Relaxed surfaces of Co2Mg3F12 (P-421m)

Miller indices refer to the conventional cell with roughly a = 4.6 Å, c = 17.8 Å. A slab's termination, or an adsorbate's site, needn't be the most stable one. Unless it was free, the lattice is the bulk crystal's, which may come from another functional.

A (001) slab (4 Co, 24 F and 6 Mg atoms), relaxed in r2SCAN:
34
Lattice="4.6293 0 0 0 4.6293 0 0 0 31.2042" pbc="T T F"
F 3.516 1.201 6.604
F 1.113 3.428 6.604
Co 0 2.315 7.302
F 0.874 1.441 8.769
F 3.755 3.189 8.769
Co 0 2.315 10.251
F 3.342 1.028 10.424
F 1.287 3.602 10.424
Mg 2.315 0 11.754
F 0.916 1.398 11.815
F 3.713 3.231 11.815
F 3.225 0.911 13.314
Mg 0 2.315 13.338
F 1.404 3.719 13.314
Mg 2.315 0 14.829
F 0.912 1.402 14.848
F 3.717 3.227 14.848
F 3.227 0.912 16.357
Mg 0 2.315 16.376
F 1.402 3.717 16.357
Mg 2.315 0 17.866
F 0.911 1.404 17.891
F 3.719 3.225 17.891
F 3.231 0.916 19.39
F 1.398 3.713 19.39
Mg 0 2.315 19.451
F 1.028 1.287 20.781
F 3.602 3.342 20.781
Co 2.315 0 20.954
F 3.189 0.874 22.436
F 1.441 3.755 22.436
Co 2.315 0 23.903
F 1.201 1.113 24.601
F 3.428 3.516 24.601

A (001) slab with CO added as an adsorbate (1 C, 8 Co, 48 F, 12 Mg and 1 O atoms, net moment 2 μB), relaxed in r2SCAN with the first 52 atoms held:
70
Lattice="4.6293 4.6293 0 -4.6293 4.6293 0 0 0 31.2042" pbc="T T F"
F -1.113 1.201 5.354
F 1.113 3.428 5.354
F -1.113 5.831 5.354
F 1.113 8.057 5.354
Co 0 2.315 6.052
Co 0 6.944 6.052
F 0.874 1.441 7.519
F -0.874 3.189 7.519
F 0.874 6.07 7.519
F -0.874 7.818 7.519
Co 0 2.315 9.001
Co 0 6.944 9.001
F -3.342 3.602 9.174
F 1.287 3.602 9.174
F -1.287 5.657 9.174
F 3.342 5.657 9.174
Mg -2.315 4.629 10.504
Mg 2.315 4.629 10.504
F 0.916 1.398 10.565
F -0.916 3.231 10.565
F 0.916 6.028 10.565
F -0.916 7.86 10.565
Mg 0 2.315 12.088
F -3.225 3.719 12.064
F 1.404 3.719 12.064
F -1.404 5.54 12.064
F 3.225 5.54 12.064
Mg 0 6.944 12.088
F 0.912 1.402 13.598
F -0.912 3.227 13.598
Mg -2.315 4.629 13.579
Mg 2.315 4.629 13.579
F 0.912 6.032 13.598
F -0.912 7.856 13.598
Mg 0 2.315 15.126
F -3.227 3.717 15.107
F 1.402 3.717 15.107
F -1.402 5.542 15.107
F 3.227 5.542 15.107
Mg 0 6.944 15.126
F 0.911 1.404 16.641
F -0.911 3.225 16.641
Mg -2.315 4.629 16.616
Mg 2.315 4.629 16.616
F 0.911 6.033 16.641
F -0.911 7.855 16.641
F -3.231 3.713 18.14
F 1.398 3.713 18.14
F -1.398 5.546 18.14
F 3.231 5.546 18.14
Mg 0 2.315 18.201
Mg 0 6.944 18.201
F 1.031 1.289 19.534
F -1.021 3.345 19.533
F 1.024 5.91 19.527
F -1.034 7.968 19.531
Co -2.314 4.628 19.686
Co 2.312 4.627 19.724
F -3.195 3.731 21.147
F 1.439 3.769 21.211
F -1.459 5.478 21.201
F 3.185 5.506 21.202
Co -2.355 4.572 22.62
Co 2.354 4.681 22.671
F 1.379 6.102 22.947
F -0.854 8.331 22.934
F -1.153 3.596 23.401
F -3.339 5.767 23.398
C 1.588 3.907 24.148
O 1.199 3.504 25.121

A (001) slab (8 Co, 48 F and 12 Mg atoms), relaxed in r2SCAN with the first 52 atoms held:
68
Lattice="4.6293 4.6293 0 -4.6293 4.6293 0 0 0 31.2042" pbc="T T F"
F -1.113 1.201 5.354
F 1.113 3.428 5.354
F -1.113 5.831 5.354
F 1.113 8.057 5.354
Co 0 2.315 6.052
Co 0 6.944 6.052
F 0.874 1.441 7.519
F -0.874 3.189 7.519
F 0.874 6.07 7.519
F -0.874 7.818 7.519
Co 0 2.315 9.001
Co 0 6.944 9.001
F -3.342 3.602 9.174
F 1.287 3.602 9.174
F -1.287 5.657 9.174
F 3.342 5.657 9.174
Mg -2.315 4.629 10.504
Mg 2.315 4.629 10.504
F 0.916 1.398 10.565
F -0.916 3.231 10.565
F 0.916 6.028 10.565
F -0.916 7.86 10.565
Mg 0 2.315 12.088
F -3.225 3.719 12.064
F 1.404 3.719 12.064
F -1.404 5.54 12.064
F 3.225 5.54 12.064
Mg 0 6.944 12.088
F 0.912 1.402 13.598
F -0.912 3.227 13.598
Mg -2.315 4.629 13.579
Mg 2.315 4.629 13.579
F 0.912 6.032 13.598
F -0.912 7.856 13.598
Mg 0 2.315 15.126
F -3.227 3.717 15.107
F 1.402 3.717 15.107
F -1.402 5.542 15.107
F 3.227 5.542 15.107
Mg 0 6.944 15.126
F 0.911 1.404 16.641
F -0.911 3.225 16.641
Mg -2.315 4.629 16.616
Mg 2.315 4.629 16.616
F 0.911 6.033 16.641
F -0.911 7.855 16.641
F -3.231 3.713 18.14
F 1.398 3.713 18.14
F -1.398 5.546 18.14
F 3.231 5.546 18.14
Mg 0 2.315 18.201
Mg 0 6.944 18.201
F 1.03 1.288 19.532
F -1.028 3.343 19.531
F 1.028 5.916 19.531
F -1.029 7.97 19.531
Co -2.315 4.628 19.705
Co 2.316 4.63 19.704
F -3.196 3.75 21.181
F 1.446 3.765 21.195
F -1.445 5.495 21.194
F 3.197 5.51 21.179
Co -2.323 4.614 22.654
Co 2.325 4.647 22.653
F -1.211 3.495 23.346
F 1.216 5.767 23.347
F 3.436 3.533 23.356
F -3.434 5.727 23.355
